Relaxed surfaces of MgMo2O7 (P21/c)

Miller indices refer to the conventional cell with roughly a = 8.1 Å, b = 5.7 Å, c = 15.0 Å, beta = 115.3°. A slab's termination, or an adsorbate's site, needn't be the most stable one. Unless it was free, the lattice is the bulk crystal's, which may come from another functional.

A (001) slab with NH3 added as an adsorbate (3 H, 8 Mg, 16 Mo, 1 N and 56 O atoms), relaxed in r2SCAN+U with the first 24 atoms held:
84
Lattice="5.7074 8.1438 0 -5.7074 8.1438 0 0 0 26.4364" pbc="T T F"
O -1.981 4.005 6.254
O 0.894 3.979 6.313
O -4.824 9.256 6.278
O -2.01 9.253 6.294
O 0.884 9.254 6.28
O 3.697 9.254 6.295
O -1.981 12.148 6.253
O 0.893 12.122 6.309
Mg -0.562 2.561 6.512
Mg -0.562 10.703 6.512
O -3.457 6.647 6.56
O 2.251 6.647 6.563
Mo 2.317 4.778 6.945
Mo 2.314 12.922 6.943
Mo -3.423 8.48 6.963
Mo 2.286 8.48 6.965
O -0.626 2.575 8.486
O -0.626 10.718 8.486
O 2.35 4.531 8.634
O -1.009 6.775 8.582
O 4.691 6.779 8.583
O 2.344 12.678 8.632
O -3.459 8.751 8.674
O 2.25 8.753 8.676
Mo -0.74 2.878 10.184
Mo -0.741 11.02 10.184
Mo -0.77 6.567 10.252
Mo -0.771 14.71 10.25
O -0.67 4.698 10.556
O -4.973 7.332 10.628
O 0.74 7.323 10.63
O -0.659 12.841 10.551
Mg -3.584 8.824 10.727
Mg 2.121 8.823 10.722
O -2.215 10.349 10.783
O 3.495 10.343 10.781
O 0.594 2.053 10.962
O 0.586 10.184 10.962
O -2.084 7.441 11.086
O 3.611 7.43 11.077
O -3.637 8.846 12.87
O 2.069 8.848 12.858
O -0.595 6.093 12.994
O -0.601 14.241 12.981
O -3.509 5.938 13.171
O 2.207 5.925 13.182
Mg -2.136 7.461 13.232
Mg 3.567 7.46 13.206
O -0.751 8.957 13.34
O 4.94 8.966 13.267
O 0.655 3.437 13.445
O 0.639 11.589 13.406
Mo 0.74 1.556 13.698
Mo 0.761 9.718 13.702
Mo 0.728 5.264 13.785
Mo 0.724 13.412 13.77
O 3.455 7.581 15.247
O -2.409 3.712 15.295
O -2.269 7.518 15.272
O -4.772 9.431 15.362
O 1.032 9.503 15.367
O 0.613 5.599 15.476
O 0.589 13.731 15.464
O -2.438 11.801 15.623
Mo -2.36 3.449 16.981
Mo -2.317 7.841 16.977
Mo 3.402 7.891 16.95
Mo -2.371 11.6 17.317
Mg 0.523 5.68 17.441
O -2.302 9.646 17.358
O 3.437 9.726 17.351
Mg 0.528 13.812 17.432
O -0.94 4.249 17.619
O 1.985 7.14 17.631
O -3.729 7.083 17.68
O -0.907 7.106 17.706
O 4.797 7.135 17.669
O 1.937 12.341 17.701
O -0.915 12.452 17.81
O 1.904 4.291 17.911
N -2.296 10.943 19.714
H -1.444 10.44 19.93
H -3.081 10.358 19.975
H -2.322 11.778 20.285

A (001) slab with NH3 added as an adsorbate (3 H, 8 Mg, 16 Mo, 1 N and 56 O atoms), relaxed in r2SCAN+U with the first 24 atoms held:
84
Lattice="5.7074 8.1438 0 -5.7074 8.1438 0 0 0 26.4364" pbc="T T F"
O -1.981 4.005 6.254
O 0.894 3.979 6.313
O -4.824 9.256 6.278
O -2.01 9.253 6.294
O 0.884 9.254 6.28
O 3.697 9.254 6.295
O -1.981 12.148 6.253
O 0.893 12.122 6.309
Mg -0.562 2.561 6.512
Mg -0.562 10.703 6.512
O -3.457 6.647 6.56
O 2.251 6.647 6.563
Mo 2.317 4.778 6.945
Mo 2.314 12.922 6.943
Mo -3.423 8.48 6.963
Mo 2.286 8.48 6.965
O -0.626 2.575 8.486
O -0.626 10.718 8.486
O 2.35 4.531 8.634
O -1.009 6.775 8.582
O 4.691 6.779 8.583
O 2.344 12.678 8.632
O -3.459 8.751 8.674
O 2.25 8.753 8.676
Mo -0.743 2.873 10.184
Mo -0.759 6.566 10.249
Mo -0.741 11.019 10.184
Mo -0.767 14.714 10.252
O -0.654 4.693 10.546
O -4.957 7.318 10.617
O 0.757 7.317 10.615
O -0.66 12.84 10.555
Mg -3.582 8.82 10.717
Mg 2.132 8.817 10.729
O -2.221 10.357 10.777
O 3.484 10.357 10.78
O 0.578 2.027 10.963
O 0.58 10.167 10.959
O -2.074 7.452 11.069
O 3.639 7.455 11.093
O -0.578 6.113 12.934
O -3.629 8.838 12.857
O 2.076 8.85 12.879
O -0.588 14.273 12.985
O -3.491 5.942 13.113
O 2.23 5.949 13.151
Mg -2.125 7.459 13.199
Mg 3.584 7.487 13.275
O -0.76 8.963 13.311
O 0.635 11.604 13.319
O 0.683 3.452 13.361
O 4.966 8.98 13.371
Mo 0.783 1.588 13.696
Mo 0.745 5.275 13.717
Mo 0.744 9.741 13.668
Mo 0.747 13.413 13.721
O -2.364 3.761 15.186
O -2.238 7.491 15.257
O 3.467 7.517 15.345
O 0.969 9.596 15.345
O -2.295 11.71 15.302
O 0.616 5.567 15.413
O -4.639 9.552 15.363
O 0.653 13.682 15.425
Mo -2.305 3.384 16.853
Mo -2.27 7.755 16.968
Mo -2.298 11.452 16.987
Mo 3.45 7.767 17.068
O 3.509 9.679 17.114
Mg 0.574 5.528 17.372
O -2.245 9.585 17.388
Mg 0.585 13.646 17.383
O -0.883 4.139 17.553
O 2.007 6.943 17.618
O -3.672 6.969 17.646
O 1.99 12.214 17.644
O -0.831 15.075 17.636
O 1.989 4.075 17.671
O -0.862 6.993 17.659
O -0.881 12.235 17.656
N 3.422 8.396 19.447
H 2.602 8.948 19.671
H 4.242 8.936 19.695
H 3.406 7.559 20.017

A (001) slab with NH3 added as an adsorbate (3 H, 8 Mg, 16 Mo, 1 N and 56 O atoms), relaxed in r2SCAN+U with the first 24 atoms held:
84
Lattice="5.7074 8.1438 0 -5.7074 8.1438 0 0 0 26.4364" pbc="T T F"
O -1.981 4.005 6.254
O 0.894 3.979 6.313
O -4.824 9.256 6.278
O -2.01 9.253 6.294
O 0.884 9.254 6.28
O 3.697 9.254 6.295
O -1.981 12.148 6.253
O 0.893 12.122 6.309
Mg -0.562 2.561 6.512
Mg -0.562 10.703 6.512
O -3.457 6.647 6.56
O 2.251 6.647 6.563
Mo 2.317 4.778 6.945
Mo 2.314 12.922 6.943
Mo -3.423 8.48 6.963
Mo 2.286 8.48 6.965
O -0.626 2.575 8.486
O -0.626 10.718 8.486
O 2.35 4.531 8.634
O -1.009 6.775 8.582
O 4.691 6.779 8.583
O 2.344 12.678 8.632
O -3.459 8.751 8.674
O 2.25 8.753 8.676
Mo -0.742 2.876 10.185
Mo -0.739 11.019 10.184
Mo -0.77 6.564 10.251
Mo -0.773 14.712 10.251
O -0.653 12.84 10.542
O -0.673 4.697 10.557
O -4.977 7.337 10.627
O 0.738 7.319 10.637
Mg -3.585 8.827 10.725
Mg 2.121 8.819 10.724
O 3.494 10.341 10.781
O -2.216 10.351 10.78
O 0.589 2.052 10.966
O 0.586 10.178 10.96
O -2.087 7.436 11.081
O 3.609 7.432 11.079
O -3.631 8.85 12.862
O 2.075 8.852 12.867
O -0.613 6.081 13.033
O -0.614 14.237 12.954
O -3.523 5.925 13.121
O 2.183 5.941 13.218
Mg -2.144 7.448 13.207
Mg 3.563 7.457 13.214
O -0.75 8.942 13.328
O 4.96 8.951 13.323
O 0.622 11.582 13.385
O 0.644 3.435 13.46
Mo 0.761 1.562 13.713
Mo 0.752 9.716 13.696
Mo 0.714 13.406 13.735
Mo 0.715 5.263 13.829
O -2.314 7.5 15.24
O -2.336 11.741 15.235
O -2.454 3.617 15.255
O 3.468 7.52 15.26
O -4.694 9.457 15.378
O 1.001 9.519 15.367
O 0.605 13.738 15.429
O 0.6 5.574 15.524
Mo -2.345 7.807 16.944
Mo -2.32 11.496 16.925
Mo 3.309 11.507 16.943
Mo 3.417 7.815 16.965
O -2.262 9.64 17.341
O 3.417 9.649 17.356
Mg 0.523 13.743 17.396
O -0.967 4.14 17.566
O 1.961 4.084 17.61
Mg 0.527 5.576 17.562
O -0.946 7.056 17.641
O 2.004 7.06 17.638
O -0.924 12.321 17.593
O -3.746 7.044 17.655
O 4.808 7.048 17.691
O 1.919 12.286 17.678
N 0.543 5.554 19.737
H 0.388 4.616 20.087
H 1.437 5.875 20.09
H -0.177 6.155 20.119

A (001) slab with NH3 added as an adsorbate (3 H, 8 Mg, 16 Mo, 1 N and 56 O atoms), relaxed in r2SCAN+U with the first 24 atoms held:
84
Lattice="5.7074 8.1438 0 -5.7074 8.1438 0 0 0 26.4364" pbc="T T F"
O -1.981 4.005 6.254
O 0.894 3.979 6.313
O -4.824 9.256 6.278
O -2.01 9.253 6.294
O 0.884 9.254 6.28
O 3.697 9.254 6.295
O -1.981 12.148 6.253
O 0.893 12.122 6.309
Mg -0.562 2.561 6.512
Mg -0.562 10.703 6.512
O -3.457 6.647 6.56
O 2.251 6.647 6.563
Mo 2.317 4.778 6.945
Mo 2.314 12.922 6.943
Mo -3.423 8.48 6.963
Mo 2.286 8.48 6.965
O -0.626 2.575 8.486
O -0.626 10.718 8.486
O 2.35 4.531 8.634
O -1.009 6.775 8.582
O 4.691 6.779 8.583
O 2.344 12.678 8.632
O -3.459 8.751 8.674
O 2.25 8.753 8.676
Mo -0.743 2.876 10.185
Mo -0.74 11.018 10.184
Mo -0.768 6.563 10.25
Mo -0.771 14.711 10.251
O -0.652 12.839 10.544
O -0.673 4.696 10.56
O -4.973 7.334 10.624
O 0.742 7.315 10.635
Mg -3.585 8.825 10.726
Mg 2.121 8.817 10.724
O 3.492 10.341 10.78
O -2.218 10.351 10.779
O 0.588 2.05 10.965
O 0.583 10.175 10.96
O -2.083 7.437 11.082
O 3.612 7.431 11.08
O -3.632 8.848 12.862
O 2.074 8.849 12.865
O -0.607 6.084 13.042
O -0.607 14.239 12.956
O -3.515 5.923 13.117
O 2.189 5.94 13.225
Mg -2.14 7.45 13.208
Mg 3.566 7.457 13.213
O -0.752 8.946 13.33
O 4.959 8.955 13.323
O 0.628 11.583 13.383
O 0.648 3.435 13.453
Mo 0.761 1.563 13.712
Mo 0.754 9.716 13.695
Mo 0.722 13.406 13.733
Mo 0.721 5.261 13.833
O -2.313 7.5 15.242
O -2.346 11.743 15.243
O -2.442 3.607 15.256
O 3.473 7.522 15.258
O -4.697 9.459 15.377
O 1.004 9.519 15.366
O 0.616 13.736 15.428
O 0.607 5.563 15.531
Mo -2.34 7.805 16.946
Mo -2.315 11.495 16.933
Mo 3.32 11.499 16.945
Mo 3.424 7.81 16.965
O -2.261 9.637 17.344
O 3.427 9.643 17.363
Mg 0.534 13.736 17.395
O -0.958 4.135 17.565
O 1.974 4.087 17.631
Mg 0.534 5.572 17.567
O -0.937 7.055 17.638
O 2.013 7.054 17.638
O -0.912 12.315 17.59
O -3.738 7.039 17.66
O 4.817 7.041 17.685
O 1.931 12.281 17.679
N 0.504 5.535 19.746
H 0.601 4.584 20.081
H -0.365 5.906 20.11
H 1.261 6.08 20.14

A (001) slab (8 Mg, 16 Mo and 56 O atoms), relaxed in r2SCAN+U with the first 24 atoms held:
80
Lattice="5.7074 8.1438 0 -5.7074 8.1438 0 0 0 26.4364" pbc="T T F"
O -1.981 4.005 6.254
O 0.894 3.979 6.313
O -4.824 9.256 6.278
O -2.01 9.253 6.294
O 0.884 9.254 6.28
O 3.697 9.254 6.295
O -1.981 12.148 6.253
O 0.893 12.122 6.309
Mg -0.562 2.561 6.512
Mg -0.562 10.703 6.512
O -3.457 6.647 6.56
O 2.251 6.647 6.563
Mo 2.317 4.778 6.945
Mo 2.314 12.922 6.943
Mo -3.423 8.48 6.963
Mo 2.286 8.48 6.965
O -0.626 2.575 8.486
O -0.626 10.718 8.486
O 2.35 4.531 8.634
O -1.009 6.775 8.582
O 4.691 6.779 8.583
O 2.344 12.678 8.632
O -3.459 8.751 8.674
O 2.25 8.753 8.676
Mo -0.739 2.874 10.185
Mo -0.741 11.019 10.184
Mo -0.766 6.565 10.251
Mo -0.77 14.71 10.25
O -0.659 4.695 10.553
O -4.966 7.322 10.625
O 0.743 7.324 10.628
O -0.664 12.84 10.552
Mg -3.583 8.818 10.724
Mg 2.125 8.821 10.725
O -2.215 10.346 10.78
O 3.493 10.348 10.781
O 0.588 2.038 10.96
O 0.587 10.184 10.96
O -2.085 7.436 11.081
O 3.623 7.439 11.083
O -3.632 8.843 12.865
O 2.075 8.847 12.865
O -0.596 6.098 12.988
O -0.597 14.246 12.985
O -3.502 5.934 13.164
O 2.206 5.937 13.168
Mg -2.134 7.461 13.222
Mg 3.573 7.465 13.224
O -0.752 8.958 13.318
O 4.957 8.96 13.324
O 0.655 3.442 13.399
O 0.648 11.587 13.395
Mo 0.761 1.571 13.7
Mo 0.757 9.717 13.696
Mo 0.732 5.263 13.765
Mo 0.73 13.409 13.761
O -2.356 3.603 15.316
O -2.258 7.53 15.27
O 3.448 7.533 15.273
O -2.368 11.749 15.313
O -4.7 9.501 15.368
O 1.001 9.505 15.364
O 0.617 5.567 15.462
O 0.617 13.711 15.458
Mo -2.327 3.36 17.005
Mo -2.295 7.803 16.982
Mo 3.413 7.803 16.985
Mo -2.331 11.505 17.002
Mg 0.55 5.58 17.436
O -2.263 9.636 17.385
O 3.445 9.636 17.389
Mg 0.551 13.723 17.432
O -0.906 4.162 17.637
O -3.706 7.028 17.65
O -0.907 12.306 17.629
O 1.967 4.134 17.697
O -0.893 7.029 17.668
O 2.002 7.028 17.653
O 4.815 7.028 17.669
O 1.968 12.278 17.694
